Relaxed point defects in Ga4SbAs3 (P-43m)

Each is one defect in a periodic cell, named by the atoms that it adds and removes. Nearby atoms may have rearranged, and its site needn't be the most stable one. Unless it was free, the lattice is the bulk crystal's, which may come from another functional.

Ru in place of one Ga atom (As18Ga23RuSb6, charge +3), loosely relaxed in HSE06:
48
Lattice="-5.7645 -5.7645 5.7645 -5.7645 5.7645 5.7645 -5.7645 0 -11.5289" pbc="T T T"
Ga -7.251 -1.466 -10.026
Ga -7.286 1.461 -7.273
As -8.682 -2.922 -5.754
Sb -5.764 -0.017 -5.784
As -8.646 2.863 -5.777
Sb -11.378 -5.639 -5.652
Sb -11.539 -0.013 -5.749
Ga -10.037 1.487 -4.271
Ru -9.938 -4.215 -4.235
Ga -7.243 -1.476 -4.23
As -11.43 -2.967 -2.917
As -8.642 0 -2.876
As -2.863 0.008 -2.862
As -11.535 2.892 -2.908
Ga -7.249 -4.268 -1.51
Ga -15.793 -1.472 -1.467
Ga -9.97 -1.517 -1.49
Ga -4.256 -1.476 -1.491
Ga -12.999 1.471 -1.503
Ga -7.268 1.509 -1.489
Ga -10.067 4.254 -1.505
As -8.627 -2.93 0.014
Sb -11.502 -0.025 -0.025
Sb -5.764 -0.02 0.007
As -8.642 2.911 0.004
Ga -12.998 -1.517 1.44
Ga -10.042 -4.283 1.507
Ga -7.288 -1.488 1.496
Ga -10.017 1.503 1.487
Ga -4.311 1.506 1.498
Ga -7.248 4.297 1.496
As -14.447 0.005 2.819
As -11.527 -2.878 2.885
As -5.739 -2.917 2.891
As -8.655 -0.001 2.896
As -2.893 -0.014 2.871
As -11.519 2.88 2.877
As -5.771 2.921 2.906
Ga -7.264 -4.244 4.294
Ga -10.036 -1.482 4.285
Ga -4.315 -1.466 4.263
Ga -7.244 1.51 4.276
As -8.615 2.913 5.745
As -8.671 -2.896 5.781
Sb -11.532 0.002 5.76
Ga -7.266 -1.502 7.24
Ga -10.014 1.516 7.227
As -8.649 -0.021 8.648

Ru in place of one Ga atom (As18Ga23RuSb6, charge -3), loosely relaxed in HSE06:
48
Lattice="-5.7645 -5.7645 5.7645 -5.7645 5.7645 5.7645 -5.7645 0 -11.5289" pbc="T T T"
Ga -7.172 -1.406 -10.1
Ga -9.971 -1.489 -7.303
Ga -7.283 1.553 -7.279
As -8.738 -2.961 -5.81
Sb -11.516 -0.072 -5.756
Sb -5.766 -0.009 -5.836
As -8.68 2.894 -5.754
Sb -11.342 -5.534 -5.57
Ga -7.306 -1.528 -4.388
Ga -10.054 1.498 -4.291
Ga -13.059 -1.485 -4.204
Ru -9.9 -4.121 -4.128
As -11.58 -2.985 -2.99
As -5.811 -2.894 -2.908
As -8.672 -0.045 -2.913
As -2.855 -0.046 -2.879
As -5.743 2.809 -2.897
As -11.52 2.89 -2.918
Ga -7.325 -4.339 -1.554
Ga -10.139 -1.551 -1.559
Ga -4.28 -1.539 -1.514
Ga -7.272 1.434 -1.507
Ga -13.039 1.562 -1.509
Ga -9.981 4.25 -1.519
Ga -15.848 -1.39 -1.401
As -8.671 -2.895 -0.038
Sb -11.589 -0.026 -0.027
Sb -5.749 -0.017 -0.01
As -8.661 2.808 0.025
Ga -10.025 -4.34 1.458
Ga -13.037 -1.522 1.539
Ga -7.28 -1.502 1.463
Ga -10.091 1.437 1.489
Ga -4.255 1.517 1.467
Ga -7.253 4.211 1.487
As -14.484 -0.026 2.797
As -2.866 0.035 2.832
As -5.803 -2.866 2.881
As -8.666 -0.02 2.885
As -5.745 2.882 2.915
Ga -7.194 -4.33 4.336
Ga -10.063 -1.524 4.268
Ga -7.234 1.444 4.296
As -8.636 -2.866 5.742
Sb -11.559 -0.008 5.754
As -8.628 2.875 5.764
Ga -10.08 1.504 7.259
As -8.685 0.053 8.661

Ru in place of one Ga atom (As18Ga23RuSb6, charge -2, atomic moments summing to 0.7 μB), loosely relaxed in HSE06:
48
Lattice="-5.7645 -5.7645 5.7645 -5.7645 5.7645 5.7645 -5.7645 0 -11.5289" pbc="T T T"
Ga -7.166 -1.389 -10.074
Ga -9.989 -1.525 -7.263
Ga -7.339 1.514 -7.178
As -8.609 -2.985 -5.859
Sb -5.763 -0.013 -5.793
Sb -11.51 -0.058 -5.748
As -8.688 2.92 -5.709
Sb -11.366 -5.528 -5.598
Ga -7.272 -1.542 -4.346
Ga -10.041 1.488 -4.275
Ru -9.988 -3.976 -4.209
Ga -13.034 -1.517 -4.229
As -11.647 -2.99 -2.856
As -5.776 -2.888 -2.879
As -14.411 0.02 -2.879
As -8.658 -0.048 -2.901
As -2.857 -0.012 -2.872
As -11.476 2.919 -2.922
As -5.766 2.862 -2.899
Ga -12.947 1.521 -1.567
Ga -7.302 -4.325 -1.536
Ga -10.101 -1.553 -1.526
Ga -4.26 -1.51 -1.493
Ga -7.264 1.461 -1.505
Ga -9.965 4.325 -1.536
Ga -15.836 -1.382 -1.398
As -8.646 -2.892 -0.015
Sb -11.545 -0.018 -0.016
Sb -5.749 0.002 -0.002
As -8.649 2.864 0.003
Ga -10.035 -4.301 1.474
Ga -7.262 -1.489 1.478
Ga -10.06 1.472 1.485
Ga -4.261 1.51 1.498
Ga -7.24 4.249 1.494
Ga -13.057 -1.441 1.553
As -14.522 0.108 2.763
As -5.781 -2.874 2.879
As -8.65 -0.002 2.892
As -2.88 0.014 2.881
As -5.743 2.905 2.928
Ga -7.205 -4.307 4.32
Ga -10.058 -1.503 4.277
Ga -7.227 1.465 4.305
As -8.645 -2.876 5.751
Sb -11.537 0.011 5.763
As -8.603 2.904 5.784
Ga -10.039 1.505 7.26

Ru in place of one Ga atom (As18Ga23RuSb6, charge +2, atomic moments summing to 0.8 μB), loosely relaxed in HSE06:
48
Lattice="-5.7645 -5.7645 5.7645 -5.7645 5.7645 5.7645 -5.7645 0 -11.5289" pbc="T T T"
Ga -7.279 -1.482 -10
Ga -7.287 1.439 -7.235
Sb -5.773 -0.025 -5.758
As -8.667 2.862 -5.77
As -8.698 -2.923 -5.736
Sb -11.408 -5.667 -5.639
Ga -10.054 1.46 -4.27
Ru -9.969 -4.235 -4.226
Ga -7.27 -1.503 -4.222
As -11.466 -2.951 -2.924
As -8.647 0.002 -2.867
As -2.873 -0.012 -2.851
As -11.544 2.878 -2.89
As -5.782 2.874 -2.877
Ga -7.267 -4.251 -1.5
Ga -15.801 -1.483 -1.47
Ga -9.99 -1.522 -1.49
Ga -4.283 -1.481 -1.471
Ga -13.022 1.44 -1.508
Ga -7.257 1.488 -1.469
Ga -10.081 4.239 -1.474
As -8.649 -2.913 0.024
Sb -11.525 -0.031 -0.023
Sb -5.781 -0.013 0.018
As -8.653 2.883 0.006
Ga -13.008 -1.529 1.445
Ga -10.05 -4.294 1.513
Ga -7.279 -1.494 1.507
Ga -10.045 1.474 1.483
Ga -4.319 1.487 1.516
Ga -7.262 4.281 1.5
As -14.467 0.001 2.836
As -5.775 -2.918 2.884
As -8.667 -0.007 2.894
As -2.912 -0.012 2.894
As -11.517 2.875 2.886
As -5.788 2.902 2.915
Ga -7.281 -4.248 4.297
Ga -10.059 -1.491 4.276
Ga -4.341 -1.497 4.272
Ga -7.275 1.488 4.281
Sb -11.559 -0.006 5.75
As -8.694 -2.901 5.782
Sb -5.79 -0.014 5.778
As -8.638 2.9 5.768
Ga -7.283 -1.51 7.23
Ga -10.05 1.487 7.231
As -8.674 -0.019 8.639

F in place of one As atom (As17FGa24Sb6, charge +2), relaxed in r2SCAN+rVV10:
48
Lattice="-5.7645 -5.7645 5.7645 -5.7645 5.7645 5.7645 -5.7645 0 -11.5289" pbc="T T T"
Ga -7.296 -1.499 -9.968
Ga -7.472 1.55 -7.295
Sb -5.725 0.159 -5.924
As -8.548 -2.827 -5.806
As -8.726 2.922 -5.733
Sb -11.57 -0.131 -5.608
Ga -9.667 -4.533 -4.542
Ga -7.13 -1.412 -4.359
Ga -10.076 1.48 -4.266
As -8.532 0.068 -2.963
F -12.552 -2.875 -2.854
As -2.875 0.014 -2.88
As -11.505 2.904 -2.884
Ga -7.15 -4.227 -1.532
Ga -4.241 -1.471 -1.477
Ga -12.973 1.495 -1.545
Ga -7.202 1.547 -1.485
Ga -10.015 4.285 -1.506
Ga -9.626 -1.205 -1.248
As -8.538 -2.913 0.031
Sb -11.532 -0.027 -0.036
Sb -5.781 -0.008 -0.004
As -8.637 2.898 -0.01
Sb -0.108 0.072 0.087
Ga -10.011 -4.268 1.483
Ga -12.953 -1.57 1.478
Ga -9.997 1.481 1.476
Ga -4.356 1.49 1.513
Ga -7.258 4.267 1.521
Ga -7.209 -1.469 1.55
As -11.464 2.934 2.828
As -11.461 -2.882 2.88
As -5.766 -2.889 2.919
As -14.287 -0.036 2.899
As -8.634 0.002 2.904
As -2.979 -0.014 2.889
As -5.804 2.864 2.954
Ga -7.296 -4.226 4.275
Ga -10.042 -1.453 4.284
Ga -4.326 -1.503 4.316
Ga -4.376 4.32 4.342
Ga -7.259 1.431 4.372
As -8.733 -2.91 5.774
Sb -11.534 0.005 5.786
As -8.645 2.888 5.797
Ga -7.49 -1.537 7.341
Ga -10.059 1.512 7.264
As -8.734 0.032 8.722

F in place of one As atom (As17FGa24Sb6), relaxed in r2SCAN+rVV10:
48
Lattice="-5.7645 -5.7645 5.7645 -5.7645 5.7645 5.7645 -5.7645 0 -11.5289" pbc="T T T"
Ga -7.233 -1.425 -9.996
Ga -10.051 -1.57 -7.161
Ga -7.525 1.531 -7.243
Sb -5.666 0.188 -5.954
As -8.53 -2.879 -5.732
As -8.75 2.93 -5.684
Sb -11.558 -0.136 -5.596
Sb -11.465 -5.468 -5.436
Ga -7.116 -1.36 -4.423
Ga -10.06 1.462 -4.202
Ga -9.878 -3.826 -3.838
As -8.551 -0.016 -2.938
As -2.857 0.015 -2.873
As -11.522 2.903 -2.853
F -12.781 -2.859 -2.848
As -14.509 0.071 -2.764
Ga -9.863 -1.914 -1.939
Ga -9.948 4.318 -1.565
Ga -4.245 -1.523 -1.538
Ga -7.221 1.494 -1.521
Ga -12.938 1.447 -1.444
Ga -15.912 -1.337 -1.293
Sb -11.357 -0.267 -0.292
As -8.533 -2.881 -0.039
Sb -5.747 -0.009 -0.02
As -8.615 2.891 -0.036
Ga -10.017 1.381 1.342
Ga -12.937 -1.455 1.405
Ga -9.95 -4.219 1.455
Ga -7.228 -1.471 1.494
Ga -4.35 1.505 1.549
Ga -7.24 4.266 1.517
As -11.504 -2.877 2.835
As -14.282 0.035 2.839
As -11.47 2.865 2.754
As -5.804 -2.881 2.936
As -8.636 -0.002 2.874
As -2.996 -0.042 2.918
As -5.786 2.919 3.017
Ga -10.048 -1.491 4.242
Ga -12.892 1.474 4.27
Ga -7.242 -4.297 4.359
Ga -7.256 1.421 4.369
As -8.741 -2.917 5.762
Sb -11.459 -0.01 5.804
As -8.617 2.914 5.798
Ga -7.563 -1.484 7.323
Ga -10.046 1.555 7.299

F in place of one As atom (As17FGa24Sb6, charge -2), loosely relaxed in r2SCAN+rVV10:
48
Lattice="-5.7645 -5.7645 5.7645 -5.7645 5.7645 5.7645 -5.7645 0 -11.5289" pbc="T T T"
Ga -7.418 1.866 -7.631
Ga -10.075 -1.431 -7.191
Sb -5.868 0.247 -6.032
As -8.64 -2.871 -5.805
As -8.755 2.86 -5.765
Sb -11.688 -0.23 -5.538
Ga -7.207 -1.394 -4.441
Ga -10.378 -3.849 -4.326
Ga -10.154 1.465 -4.304
Ga -12.563 -2.466 -4.001
As -2.954 -0.046 -2.959
As -8.578 0.072 -2.966
As -11.58 2.882 -2.875
F -10.212 -2.844 -2.401
Ga -7.295 -4.306 -1.576
Ga -13.104 1.445 -1.566
Ga -10.076 4.374 -1.565
Ga -4.308 -1.538 -1.531
Ga -7.244 1.549 -1.542
Ga -9.663 -1.369 -1.326
Sb -11.568 -0.088 -0.104
Sb -5.819 -0.029 -0.051
As -8.704 2.905 -0.067
Sb -0.038 -0.019 -0.002
As -8.489 -2.908 0.118
Ga -10.099 -4.268 1.414
Ga -10.071 1.438 1.41
Ga -4.332 1.454 1.432
Ga -13.122 -1.476 1.472
Ga -1.549 -1.496 1.485
Ga -7.273 4.208 1.477
Ga -7.158 -1.513 1.595
As -14.555 0.135 2.732
As -11.554 2.889 2.78
As -11.514 -2.822 2.858
As -8.637 0.007 2.879
As -2.974 -0.011 2.859
As -5.782 2.83 2.92
As -5.735 -2.934 2.97
Ga -7.336 -4.367 4.243
Ga -9.988 -1.49 4.309
Ga -7.24 1.408 4.378
Sb -11.555 -0.012 5.747
As -8.619 -2.953 5.778
As -8.698 2.846 5.766
Ga -10.027 1.419 7.315
As -8.549 -0.146 8.531
Ga -10.046 -1.429 10.015

F in place of one As atom (As17FGa24Sb6, charge -4), loosely relaxed in r2SCAN+rVV10:
48
Lattice="-5.7645 -5.7645 5.7645 -5.7645 5.7645 5.7645 -5.7645 0 -11.5289" pbc="T T T"
Ga -7.261 -1.412 -9.957
As -8.578 0.142 -8.558
Ga -7.161 1.999 -7.301
Ga -10.046 -1.375 -7.233
Sb -5.869 0.103 -5.813
As -8.638 -2.775 -5.697
As -8.742 2.938 -5.624
Ga -9.673 -4.632 -4.512
Ga -7.293 -1.317 -4.174
Ga -10.066 1.457 -4.2
Ga -12.819 -1.701 -3.916
F -10.856 -4.134 -3.122
As -5.774 -2.831 -2.895
As -2.841 0.012 -2.888
As -14.359 0.059 -2.848
As -11.556 2.908 -2.836
As -8.844 -0.072 -2.703
Ga -10.962 -2.193 -2.174
Ga -7.317 1.505 -1.586
Ga -15.773 -1.48 -1.509
Ga -4.278 -1.455 -1.486
Ga -10.074 4.345 -1.462
Ga -7.292 -4.15 -1.422
Ga -13.002 1.544 -1.365
Sb -11.37 -0.102 -0.177
As -8.846 -2.749 -0.121
Sb -5.821 0.023 -0.017
As -8.648 2.914 0.004
Ga -9.981 -4.294 1.417
Ga -12.866 -1.496 1.436
Ga -7.351 -1.529 1.438
Ga -10.108 1.487 1.444
Ga -4.226 1.459 1.433
Ga -7.216 4.298 1.467
As -5.701 2.891 2.822
As -11.45 -2.912 2.866
As -5.743 -2.806 2.865
As -14.203 -0.108 2.928
As -8.641 0.075 2.864
Ga -7.261 -4.178 4.261
Ga -10.001 -1.47 4.256
Ga -7.194 1.543 4.266
Sb -5.8 5.748 5.691
As -8.601 -2.806 5.799
Sb -5.867 -0.005 5.833
Sb -11.499 0.064 5.756
As -8.619 2.937 5.777
Ga -9.994 1.522 7.306

F in place of one As atom (As17FGa24Sb6, charge -3, atomic moments summing to 0.6 μB), loosely relaxed in r2SCAN+rVV10:
48
Lattice="-5.7645 -5.7645 5.7645 -5.7645 5.7645 5.7645 -5.7645 0 -11.5289" pbc="T T T"
Ga -7.299 1.812 -7.662
Ga -10.066 -1.444 -7.192
Sb -5.877 0.185 -5.975
As -8.689 -2.899 -5.763
As -8.706 2.842 -5.802
Sb -11.684 -0.179 -5.593
Ga -7.234 -1.432 -4.413
Ga -10.142 1.493 -4.333
Ga -10.475 -3.844 -4.215
Ga -12.61 -2.319 -3.931
As -2.942 -0.056 -2.954
As -8.59 0.079 -2.962
As -11.58 2.882 -2.885
F -10.145 -2.825 -2.346
Ga -7.31 -4.31 -1.568
Ga -13.124 1.474 -1.556
Ga -4.298 -1.551 -1.53
Ga -7.234 1.539 -1.544
Ga -10.08 4.354 -1.547
Ga -9.656 -1.319 -1.272
Sb -11.594 -0.07 -0.083
Sb -5.804 -0.041 -0.052
As -8.697 2.886 -0.062
As -8.492 -2.904 0.14
Ga -10.101 -4.285 1.43
Ga -10.075 1.434 1.427
Ga -4.289 1.436 1.412
Ga -13.15 -1.484 1.484
Ga -1.53 -1.492 1.451
Ga -7.267 4.223 1.451
Ga -7.151 -1.51 1.609
As -14.575 0.126 2.749
As -5.758 2.839 2.845
As -11.558 2.877 2.8
As -11.512 -2.821 2.858
As -8.63 0.013 2.882
As -2.949 -0.034 2.858
As -5.731 -2.939 2.965
Ga -7.311 -4.38 4.252
Ga -9.976 -1.506 4.308
Ga -7.186 1.437 4.322
Sb -11.543 -0.002 5.735
As -8.673 2.832 5.738
Sb -5.749 5.727 5.737
As -8.592 -2.942 5.766
Ga -10.01 1.425 7.31
As -8.522 -0.141 8.513
Ga -10.021 -1.461 9.976

F in place of one As atom (As17FGa24Sb6, charge -1, atomic moments summing to 0.6 μB), relaxed in r2SCAN+rVV10:
48
Lattice="-5.7645 -5.7645 5.7645 -5.7645 5.7645 5.7645 -5.7645 0 -11.5289" pbc="T T T"
Ga -7.398 1.898 -7.675
Sb -5.846 0.249 -6.065
As -8.584 -2.843 -5.835
As -8.758 2.855 -5.778
Sb -11.63 -5.629 -5.607
Sb -11.704 -0.212 -5.54
Ga -7.157 -1.37 -4.456
Ga -9.819 -4.245 -4.287
Ga -10.135 1.451 -4.32
Ga -12.995 -1.962 -3.826
As -8.571 0.05 -2.999
As -2.911 -0.023 -2.903
As -11.563 2.88 -2.9
F -10.244 -2.926 -2.829
Ga -7.2 -4.275 -1.555
Ga -13.046 1.449 -1.562
Ga -9.748 -1.492 -1.534
Ga -4.291 -1.529 -1.517
Ga -7.248 1.523 -1.539
Ga -10.076 4.313 -1.528
Ga -15.899 -1.381 -1.372
Sb -11.528 -0.14 -0.16
As -8.555 -2.929 0.017
Sb -5.816 -0.023 -0.034
As -8.675 2.889 -0.041
Ga -10.059 -4.326 1.409
Ga -13.025 -1.587 1.411
Ga -10.047 1.405 1.393
Ga -7.237 -1.506 1.528
Ga -4.355 1.467 1.486
Ga -7.269 4.235 1.506
Ga -1.596 -1.474 1.558
As -11.494 -2.896 2.829
As -14.325 -0.053 2.846
As -11.516 2.893 2.753
As -5.803 -2.917 2.924
As -8.659 -0.011 2.884
As -3.016 -0.007 2.933
As -5.803 2.873 2.965
Ga -7.362 -4.249 4.304
Ga -10.048 -1.503 4.276
Ga -4.384 -1.474 4.34
Ga -7.239 1.399 4.368
As -8.712 -2.87 5.814
Sb -11.545 -0.014 5.759
As -8.672 2.858 5.778
Ga -10.062 1.465 7.286
As -8.696 -0.061 8.648

F in place of one As atom (As17FGa24Sb6, charge +2), relaxed in HSE06:
48
Lattice="-5.7645 -5.7645 5.7645 -5.7645 5.7645 5.7645 -5.7645 0 -11.5289" pbc="T T T"
Ga -7.298 -1.497 -9.977
Ga -7.47 1.544 -7.29
Sb -5.733 0.155 -5.919
As -8.542 -2.816 -5.808
As -8.723 2.923 -5.73
Sb -11.573 -0.123 -5.611
Ga -9.636 -4.58 -4.594
Ga -7.121 -1.411 -4.353
Ga -10.084 1.485 -4.267
As -8.536 0.07 -2.967
F -12.558 -2.881 -2.859
As -2.875 0.015 -2.88
As -11.517 2.906 -2.879
Ga -7.144 -4.232 -1.524
Ga -4.246 -1.467 -1.477
Ga -12.975 1.487 -1.534
Ga -7.203 1.538 -1.48
Ga -10.025 4.286 -1.498
Ga -9.601 -1.165 -1.202
As -8.541 -2.922 0.037
Sb -11.536 -0.018 -0.021
Sb -5.777 -0.005 -0.005
As -8.631 2.903 -0.011
Sb -0.108 0.056 0.07
Ga -10.025 -4.272 1.486
Ga -12.957 -1.558 1.478
Ga -7.211 -1.462 1.541
Ga -9.993 1.479 1.468
Ga -4.359 1.487 1.513
Ga -7.251 4.273 1.519
As -11.457 2.924 2.829
As -11.473 -2.878 2.884
As -5.77 -2.886 2.911
As -14.292 -0.036 2.911
As -8.634 0.004 2.904
As -2.979 -0.017 2.89
As -5.802 2.868 2.957
Ga -7.293 -4.228 4.277
Ga -10.045 -1.45 4.285
Ga -4.334 -1.499 4.319
Ga -4.368 4.32 4.341
Ga -7.257 1.43 4.372
As -8.735 -2.913 5.772
Sb -11.531 0.004 5.783
As -8.648 2.887 5.791
Ga -7.486 -1.534 7.332
Ga -10.061 1.509 7.258
As -8.729 0.032 8.718

F in place of one As atom (As17FGa24Sb6, charge +1, atomic moments summing to 0.5 μB), relaxed in HSE06:
48
Lattice="-5.7645 -5.7645 5.7645 -5.7645 5.7645 5.7645 -5.7645 0 -11.5289" pbc="T T T"
Ga -7.272 -1.458 -9.99
Ga -7.494 1.538 -7.273
Ga -10.083 -1.524 -7.193
Ga -10.14 4.368 -7.132
Sb -5.707 0.171 -5.934
As -8.537 -2.831 -5.786
As -8.739 2.925 -5.714
Sb -11.549 -5.602 -5.579
Sb -11.577 -0.124 -5.611
Ga -7.125 -1.384 -4.389
Ga -9.814 -4.179 -4.192
Ga -10.083 1.477 -4.244
As -8.542 0.043 -2.967
F -12.644 -2.875 -2.86
As -2.872 0.011 -2.871
As -11.525 2.908 -2.869
Ga -9.774 -1.536 -1.567
Ga -4.254 -1.5 -1.505
Ga -12.967 1.468 -1.492
Ga -7.218 1.516 -1.493
Ga -9.996 4.298 -1.524
Sb -11.454 -0.12 -0.136
As -8.535 -2.919 0.013
Sb -5.768 -0.01 -0.013
As -8.63 2.895 -0.02
Ga -12.96 -1.507 1.44
Ga -10.006 1.439 1.418
Ga -9.996 -4.255 1.477
Ga -7.226 -1.462 1.517
Ga -4.364 1.499 1.525
Ga -7.252 4.27 1.518
As -11.478 2.894 2.797
As -11.497 -2.88 2.858
As -5.792 -2.883 2.922
As -14.288 -0.015 2.891
As -8.644 -0.004 2.891
As -2.994 -0.022 2.897
As -5.801 2.892 2.984
Ga -7.272 -4.264 4.317
Ga -10.055 -1.476 4.265
Ga -12.907 1.493 4.261
Ga -7.268 1.429 4.368
As -8.742 -2.916 5.766
Sb -11.498 -0.006 5.797
As -8.639 2.9 5.798
Ga -7.52 -1.514 7.327
Ga -10.057 1.53 7.28
As -8.739 0.048 8.738

F in place of one As atom (As17FGa24Sb6), relaxed in HSE06:
48
Lattice="-5.7645 -5.7645 5.7645 -5.7645 5.7645 5.7645 -5.7645 0 -11.5289" pbc="T T T"
Ga -7.219 -1.419 -10.003
Ga -10.054 -1.561 -7.155
Ga -7.528 1.527 -7.238
Sb -5.676 0.184 -5.95
As -8.532 -2.88 -5.736
As -8.748 2.933 -5.678
Sb -11.57 -0.133 -5.602
Sb -11.443 -5.47 -5.439
Ga -7.118 -1.365 -4.417
Ga -10.065 1.456 -4.209
Ga -9.871 -3.834 -3.841
As -8.551 -0.011 -2.936
As -2.855 0.018 -2.871
As -11.521 2.901 -2.854
F -12.791 -2.863 -2.848
As -14.507 0.075 -2.762
Ga -9.861 -1.904 -1.93
Ga -9.956 4.321 -1.56
Ga -4.245 -1.519 -1.532
Ga -7.22 1.496 -1.515
Ga -12.927 1.441 -1.435
Ga -15.913 -1.336 -1.291
Sb -11.336 -0.258 -0.287
As -8.537 -2.881 -0.036
Sb -5.746 -0.011 -0.022
As -8.622 2.894 -0.031
Ga -10.018 1.377 1.345
Ga -12.925 -1.446 1.396
Ga -9.956 -4.225 1.451
Ga -7.225 -1.472 1.492
Ga -4.354 1.501 1.542
Ga -7.237 4.267 1.516
As -11.508 -2.88 2.83
As -14.288 0.025 2.835
As -11.466 2.865 2.759
As -5.798 -2.877 2.939
As -8.635 -0.006 2.878
As -2.994 -0.043 2.912
As -5.782 2.919 3.015
Ga -10.057 -1.49 4.242
Ga -12.904 1.476 4.263
Ga -7.228 -4.302 4.364
Ga -7.257 1.426 4.369
As -8.741 -2.921 5.755
Sb -11.471 -0.006 5.795
As -8.619 2.915 5.805
Ga -7.566 -1.484 7.32
Ga -10.053 1.546 7.294

F in place of one As atom (As17FGa24Sb6, charge -2), loosely relaxed in HSE06:
48
Lattice="-5.7645 -5.7645 5.7645 -5.7645 5.7645 5.7645 -5.7645 0 -11.5289" pbc="T T T"
Ga -7.429 1.87 -7.616
Ga -10.078 -1.433 -7.183
Sb -5.886 0.233 -6.037
As -8.618 -2.867 -5.817
As -8.758 2.865 -5.748
Sb -11.703 -0.24 -5.543
Ga -7.211 -1.388 -4.434
Ga -10.367 -3.841 -4.343
Ga -10.17 1.458 -4.311
Ga -12.565 -2.476 -4.018
As -5.799 -2.876 -2.973
As -2.946 -0.041 -2.963
As -8.582 0.083 -2.963
As -11.58 2.891 -2.879
F -10.209 -2.835 -2.403
Ga -7.3 -4.32 -1.573
Ga -13.103 1.438 -1.577
Ga -10.074 4.376 -1.563
Ga -4.305 -1.533 -1.532
Ga -7.239 1.554 -1.541
Ga -9.67 -1.363 -1.325
Sb -11.566 -0.074 -0.095
Sb -5.819 -0.025 -0.052
As -8.705 2.9 -0.06
As -8.492 -2.908 0.115
Ga -10.105 -4.281 1.4
Ga -10.073 1.439 1.424
Ga -4.319 1.446 1.434
Ga -13.117 -1.467 1.473
Ga -1.553 -1.495 1.474
Ga -7.267 4.211 1.472
Ga -7.157 -1.513 1.593
As -14.565 0.137 2.721
As -11.509 -2.826 2.846
As -8.632 0.003 2.883
As -2.967 -0.019 2.871
As -5.775 2.828 2.912
As -5.742 -2.935 2.978
Ga -7.332 -4.372 4.26
Ga -10.001 -1.483 4.309
Ga -7.229 1.403 4.378
As -8.627 -2.942 5.772
Sb -11.549 0.002 5.758
As -8.701 2.837 5.76
Sb -5.787 5.739 5.768
Ga -10.022 1.42 7.328
As -8.546 -0.154 8.525
Ga -10.039 -1.433 10.013

F in place of one As atom (As17FGa24Sb6, charge -4), loosely relaxed in HSE06:
48
Lattice="-5.7645 -5.7645 5.7645 -5.7645 5.7645 5.7645 -5.7645 0 -11.5289" pbc="T T T"
Ga -7.26 -1.415 -9.956
As -8.582 0.131 -8.551
Ga -7.16 1.991 -7.293
Ga -10.054 -1.373 -7.222
Sb -5.865 0.098 -5.807
As -8.633 -2.77 -5.693
As -8.752 2.939 -5.626
Ga -9.677 -4.631 -4.515
Ga -7.29 -1.31 -4.167
Ga -10.052 1.451 -4.193
Ga -12.823 -1.686 -3.925
F -10.861 -4.137 -3.135
As -5.783 -2.834 -2.881
As -2.849 0.004 -2.88
As -14.362 0.081 -2.861
As -11.553 2.899 -2.836
As -8.83 -0.068 -2.689
Ga -10.968 -2.188 -2.172
Ga -7.303 1.505 -1.594
Ga -15.761 -1.476 -1.522
Ga -4.282 -1.461 -1.476
Ga -10.075 4.347 -1.462
Ga -7.293 -4.16 -1.407
Ga -13.002 1.542 -1.36
Sb -11.374 -0.091 -0.171
As -8.834 -2.74 -0.116
Sb -5.823 0.025 -0.014
As -8.648 2.904 -0.008
Ga -9.969 -4.292 1.411
Ga -12.87 -1.491 1.425
Ga -7.347 -1.528 1.437
Ga -10.116 1.49 1.442
Ga -4.223 1.46 1.436
Ga -7.226 4.298 1.46
As -5.707 2.897 2.818
As -11.448 -2.906 2.852
As -5.751 -2.801 2.875
As -14.203 -0.108 2.927
As -8.641 0.076 2.858
Ga -9.997 -1.474 4.248
Ga -7.262 -4.187 4.265
Ga -7.194 1.536 4.264
Sb -11.492 0.049 5.749
Sb -5.796 5.734 5.685
As -8.602 -2.805 5.793
Sb -5.865 0.009 5.84
As -8.614 2.929 5.778
Ga -10.011 1.528 7.3

F in place of one As atom (As17FGa24Sb6, charge -3, atomic moments summing to 0.6 μB), loosely relaxed in HSE06:
48
Lattice="-5.7645 -5.7645 5.7645 -5.7645 5.7645 5.7645 -5.7645 0 -11.5289" pbc="T T T"
Ga -7.302 1.807 -7.653
Ga -10.061 -1.45 -7.18
Sb -5.882 0.175 -5.972
As -8.676 -2.909 -5.761
As -8.702 2.84 -5.789
Sb -11.688 -0.18 -5.604
Ga -7.238 -1.428 -4.414
Ga -10.151 1.487 -4.339
Ga -10.481 -3.839 -4.222
Ga -12.619 -2.312 -3.939
As -2.935 -0.057 -2.96
As -8.588 0.088 -2.96
As -11.581 2.889 -2.889
F -10.15 -2.808 -2.345
Ga -7.309 -4.326 -1.566
Ga -13.118 1.472 -1.558
Ga -10.075 4.357 -1.55
Ga -4.299 -1.552 -1.536
Ga -7.23 1.542 -1.539
Ga -9.658 -1.313 -1.273
Sb -11.589 -0.059 -0.075
Sb -5.806 -0.044 -0.053
As -8.698 2.885 -0.056
As -8.49 -2.905 0.133
Ga -10.101 -4.292 1.422
Ga -1.531 -1.487 1.442
Ga -10.074 1.434 1.436
Ga -4.28 1.433 1.408
Ga -13.145 -1.475 1.479
Ga -7.259 4.22 1.45
Ga -7.15 -1.513 1.608
As -14.577 0.126 2.736
As -11.514 -2.827 2.845
As -5.746 2.837 2.846
As -11.569 2.874 2.803
As -8.627 0.008 2.886
As -2.95 -0.041 2.864
As -5.736 -2.939 2.979
Ga -7.314 -4.384 4.261
Ga -9.99 -1.505 4.303
Ga -7.182 1.438 4.323
Sb -11.538 0.001 5.743
As -8.679 2.828 5.738
Sb -5.741 5.728 5.737
As -8.601 -2.93 5.757
Ga -10.017 1.428 7.317
As -8.528 -0.13 8.515
Ga -10.012 -1.462 9.982
